Relaxed structures: P-6m2 NbN(10-10) on Fm-3m Cs2PbCl6(100)

13 cells of NbN(10-10) on 2 of Cs2PbCl6(100), with [1-21-2] along [001]; the film is strained by +0.2% and −2.4% in the plane and +0.7% along its normal. The learned potential PET-MAD placed the film on the substrate, for up to three pairs of terminations. DFT then relaxed up to 6 Å on each side of the interface, with the rest of the substrate held and the rest of the film rigid, and the same atoms of each slab alone.

The interface (48 Cl, 16 Cs, 65 N, 65 Nb and 8 Pb atoms), relaxed in r2SCAN+rVV10:
202
Lattice="7.3373 7.3373 0 -7.3373 7.3373 0 0 0 48" pbc="T T F"
Cl -3.671 10.999 6.707
Cl 3.666 10.999 6.707
Cs -3.676 7.33 7.011
Cs 3.661 7.33 7.011
Cl -5.453 5.463 9.285
Cl -1.884 5.464 9.282
Cl 1.885 5.463 9.285
Cl 5.454 5.464 9.282
Cl -5.452 9.199 9.287
Cl -1.885 9.195 9.285
Cl 1.885 9.199 9.287
Cl 5.452 9.195 9.285
Pb -3.667 11 9.27
Pb 3.671 11 9.27
Cl -3.664 3.666 11.811
Cl -3.664 11.004 11.811
Cs 0.005 3.665 11.879
Cs -3.665 7.333 11.945
Cs 3.672 7.333 11.945
Cs 0.005 11.002 11.879
Cl -0.002 7.334 11.98
Cl 7.335 7.334 11.98
Pb 0 0 14.524
Cl -1.799 1.799 14.524
Cl 1.799 1.799 14.524
Cl -5.538 5.538 14.524
Cl -1.799 5.538 14.524
Cl 1.799 5.538 14.524
Cl 5.538 5.538 14.524
Pb 0 7.337 14.524
Cl -1.799 9.136 14.524
Cl 1.799 9.136 14.524
Cl 0 0 17.068
Cs 0 3.669 17.118
Cs -3.669 7.337 17.118
Cl 0 7.337 17.068
Cs 3.669 7.337 17.118
Cs 0 11.006 17.118
Cl -3.669 3.669 17.168
Cl 3.669 3.669 17.168
Cl -1.87 1.87 19.712
Cl 1.87 1.87 19.712
Pb -3.669 3.669 19.712
Pb 3.669 3.669 19.712
Cl -5.468 5.468 19.712
Cl -1.87 5.468 19.712
Cl 1.87 5.468 19.712
Cl 5.468 5.468 19.712
Cl -1.87 9.207 19.712
Cl 1.87 9.207 19.712
Cs -0.003 3.676 22.278
Cs -3.655 7.348 22.333
Cl -3.66 11.009 22.259
Cs 0.008 11.003 22.3
Cl 3.667 11.004 22.258
Cl -7.334 7.337 22.363
Cl -0.003 7.346 22.418
Cs 3.673 7.33 22.353
Cl -1.786 1.808 24.887
Cl 1.813 1.841 24.857
Cl -1.817 5.529 24.915
Cl 1.785 5.515 24.927
Cl -5.503 5.565 24.877
Pb -7.305 7.365 24.904
Cl -1.757 12.891 24.934
Pb -0.011 7.309 24.967
Cl -1.776 9.134 24.974
Cl 1.817 9.079 24.967
Cs 0.098 11.027 27.135
Cs -0.013 3.658 27.153
Cl -7.267 7.387 27.466
Cl -0.026 7.263 27.565
N 0.206 2.326 30.338
N -2.608 2.887 30.334
N 3.593 4.572 30.339
N 0.775 5.126 30.334
N -2.055 5.696 30.34
N -4.876 6.264 30.347
N 4.161 7.397 30.35
N -4.306 9.095 30.342
N 1.894 10.784 30.329
N -0.918 11.349 30.334
N 1.349 7.973 30.366
N -1.487 8.539 30.352
N -0.361 14.161 30.385
Nb -0.356 6.834 30.916
Nb -6 7.962 30.946
Nb 1.904 3.447 30.97
Nb -0.924 4.014 30.98
Nb -3.745 4.577 30.956
Nb 5.285 5.705 30.964
Nb 2.467 6.269 30.956
Nb -3.179 7.398 30.954
Nb 5.852 8.527 30.959
Nb 3.032 9.091 30.959
Nb 0.209 9.651 30.978
Nb -2.615 10.219 30.962
Nb 0.772 12.481 30.978
N -0.074 0.91 32.726
N 0.49 3.73 32.733
N -2.33 4.294 32.729
N 3.877 5.986 32.727
N 1.056 6.55 32.718
N -1.77 7.116 32.717
N -4.587 7.68 32.721
N 4.441 8.811 32.725
N 1.62 9.375 32.732
N -1.202 9.938 32.731
N -4.026 10.502 32.73
N 2.183 12.195 32.729
N -0.639 12.757 32.736
Nb 1.619 2.034 33.584
Nb -1.203 2.599 33.587
Nb 2.183 4.859 33.585
Nb -0.638 5.427 33.581
Nb -3.46 5.988 33.582
Nb -6.282 6.553 33.586
Nb 5.57 7.117 33.586
Nb 2.747 7.679 33.584
Nb -0.075 8.24 33.581
Nb -2.896 8.807 33.584
Nb 3.313 10.503 33.585
Nb 0.49 11.066 33.59
Nb -2.333 11.63 33.587
N 0.208 2.32 35.307
N -2.614 2.885 35.307
N 3.595 4.578 35.307
N 0.773 5.142 35.307
N -2.049 5.707 35.307
N -4.871 6.271 35.307
N 4.159 7.4 35.307
N 1.337 7.964 35.307
N -1.485 8.529 35.307
N -4.307 9.093 35.307
N 1.902 10.786 35.307
N -0.921 11.351 35.307
N -0.356 14.173 35.307
Nb 1.902 3.446 36.17
Nb -0.92 4.01 36.17
Nb -3.742 4.574 36.17
Nb 5.288 5.703 36.17
Nb 2.466 6.268 36.17
Nb -0.356 6.832 36.17
Nb -3.178 7.396 36.17
Nb -6 7.961 36.17
Nb 5.853 8.525 36.17
Nb 3.03 9.09 36.17
Nb 0.209 9.654 36.17
Nb -2.614 10.218 36.17
Nb 0.773 12.476 36.17
N -0.075 0.903 37.878
N 0.49 3.726 37.878
N -2.332 4.29 37.878
N 3.876 5.983 37.878
N 1.054 6.548 37.878
N -1.768 7.112 37.878
N -4.59 7.676 37.878
N 4.441 8.805 37.878
N 1.619 9.37 37.878
N -1.204 9.934 37.878
N -4.026 10.498 37.878
N 2.183 12.192 37.878
N -0.639 12.756 37.878
Nb 1.619 2.032 38.749
Nb -1.203 2.596 38.749
Nb 2.183 4.854 38.749
Nb -0.639 5.418 38.749
Nb -3.461 5.983 38.749
Nb -6.283 6.547 38.749
Nb 5.57 7.112 38.749
Nb 2.748 7.676 38.749
Nb -0.074 8.24 38.749
Nb -2.897 8.805 38.749
Nb 3.312 10.498 38.749
Nb 0.49 11.062 38.749
Nb -2.332 11.627 38.749
N 0.208 2.314 40.43
N -2.614 2.878 40.43
N 3.594 4.572 40.43
N 0.772 5.136 40.43
N -2.05 5.7 40.43
N -4.872 6.265 40.43
N 4.159 7.394 40.43
N 1.337 7.958 40.43
N -1.485 8.523 40.43
N -4.307 9.087 40.43
N 1.901 10.78 40.43
N -0.921 11.345 40.43
N -0.357 14.167 40.43
Nb 1.904 3.444 41.308
Nb -0.918 4.008 41.308
Nb -3.74 4.573 41.308
Nb 5.291 5.702 41.308
Nb 2.469 6.266 41.308
Nb -0.353 6.831 41.308
Nb -3.175 7.395 41.308
Nb -5.997 7.959 41.308
Nb 5.855 8.524 41.308
Nb 3.033 9.088 41.308
Nb 0.211 9.653 41.308
Nb -2.611 10.217 41.308
Nb 0.776 12.475 41.308

The strained slab of P-6m2 NbN(10-10) alone (65 N and 65 Nb atoms), relaxed in r2SCAN+rVV10:
130
Lattice="7.3373 7.3373 0 -7.3373 7.3373 0 0 0 24" pbc="T T F"
N 0.209 2.318 6.516
N -2.613 2.883 6.516
N 3.596 4.576 6.516
N 0.774 5.14 6.516
N -2.048 5.705 6.516
N -4.87 6.269 6.516
N 4.16 7.398 6.516
N 1.338 7.962 6.516
N -1.484 8.527 6.516
N -4.306 9.091 6.516
N 1.903 10.784 6.516
N -0.919 11.349 6.516
N -0.355 14.171 6.516
Nb 1.902 3.447 7.136
Nb -0.92 4.012 7.136
Nb -3.742 4.576 7.136
Nb 5.289 5.705 7.136
Nb 2.467 6.269 7.136
Nb -0.355 6.834 7.136
Nb -3.177 7.398 7.136
Nb -5.999 7.963 7.136
Nb 5.853 8.527 7.136
Nb 3.031 9.091 7.136
Nb 0.209 9.656 7.136
Nb -2.613 10.22 7.136
Nb 0.773 12.478 7.136
N -0.072 0.907 8.901
N 0.492 3.729 8.901
N -2.33 4.294 8.901
N 3.878 5.987 8.901
N 1.056 6.551 8.901
N -1.766 7.116 8.901
N -4.588 7.68 8.901
N 4.443 8.809 8.901
N 1.621 9.373 8.901
N -1.201 9.938 8.901
N -4.023 10.502 8.901
N 2.185 12.196 8.901
N -0.637 12.76 8.901
Nb 1.621 2.036 9.76
Nb -1.201 2.6 9.76
Nb 2.185 4.858 9.76
Nb -0.637 5.423 9.76
Nb -3.459 5.987 9.76
Nb -6.281 6.551 9.76
Nb 5.572 7.116 9.76
Nb 2.75 7.68 9.76
Nb -0.073 8.245 9.76
Nb -2.894 8.809 9.76
Nb 3.314 10.502 9.76
Nb 0.492 11.067 9.76
Nb -2.33 11.631 9.76
N 0.21 2.321 11.481
N -2.612 2.885 11.481
N 3.597 4.579 11.481
N 0.775 5.143 11.481
N -2.047 5.707 11.481
N -4.869 6.272 11.481
N 4.161 7.401 11.481
N 1.339 7.965 11.481
N -1.483 8.529 11.481
N -4.305 9.094 11.481
N 1.903 10.787 11.481
N -0.918 11.351 11.481
N -0.354 14.174 11.481
Nb 1.904 3.446 12.343
Nb -0.918 4.011 12.343
Nb -3.74 4.575 12.343
Nb 5.29 5.704 12.343
Nb 2.468 6.268 12.343
Nb -0.354 6.833 12.343
Nb -3.176 7.397 12.343
Nb -5.998 7.962 12.343
Nb 5.855 8.526 12.343
Nb 3.033 9.09 12.343
Nb 0.21 9.655 12.343
Nb -2.612 10.219 12.343
Nb 0.775 12.477 12.343
N -0.073 0.904 14.052
N 0.492 3.726 14.052
N -2.33 4.291 14.052
N 3.878 5.984 14.052
N 1.056 6.548 14.052
N -1.766 7.113 14.052
N -4.588 7.677 14.052
N 4.442 8.806 14.052
N 1.62 9.37 14.052
N -1.202 9.935 14.052
N -4.024 10.499 14.052
N 2.185 12.192 14.052
N -0.637 12.757 14.052
Nb 1.621 2.033 14.922
Nb -1.201 2.597 14.922
Nb 2.185 4.855 14.922
Nb -0.637 5.419 14.922
Nb -3.459 5.984 14.922
Nb -6.281 6.548 14.922
Nb 5.572 7.112 14.922
Nb 2.749 7.677 14.922
Nb -0.073 8.241 14.922
Nb -2.894 8.806 14.922
Nb 3.314 10.499 14.922
Nb 0.492 11.063 14.922
Nb -2.33 11.628 14.922
N 0.21 2.315 16.603
N -2.612 2.879 16.603
N 3.596 4.572 16.603
N 0.774 5.137 16.603
N -2.048 5.701 16.603
N -4.87 6.266 16.603
N 4.161 7.395 16.603
N 1.339 7.959 16.603
N -1.483 8.523 16.603
N -4.305 9.088 16.603
N 1.903 10.781 16.603
N -0.919 11.345 16.603
N -0.354 14.167 16.603
Nb 1.906 3.445 17.482
Nb -0.916 4.009 17.482
Nb -3.738 4.574 17.482
Nb 5.293 5.702 17.482
Nb 2.471 6.267 17.482
Nb -0.351 6.831 17.482
Nb -3.173 7.396 17.482
Nb -5.995 7.96 17.482
Nb 5.857 8.524 17.482
Nb 3.035 9.089 17.482
Nb 0.213 9.653 17.482
Nb -2.609 10.218 17.482
Nb 0.778 12.475 17.482
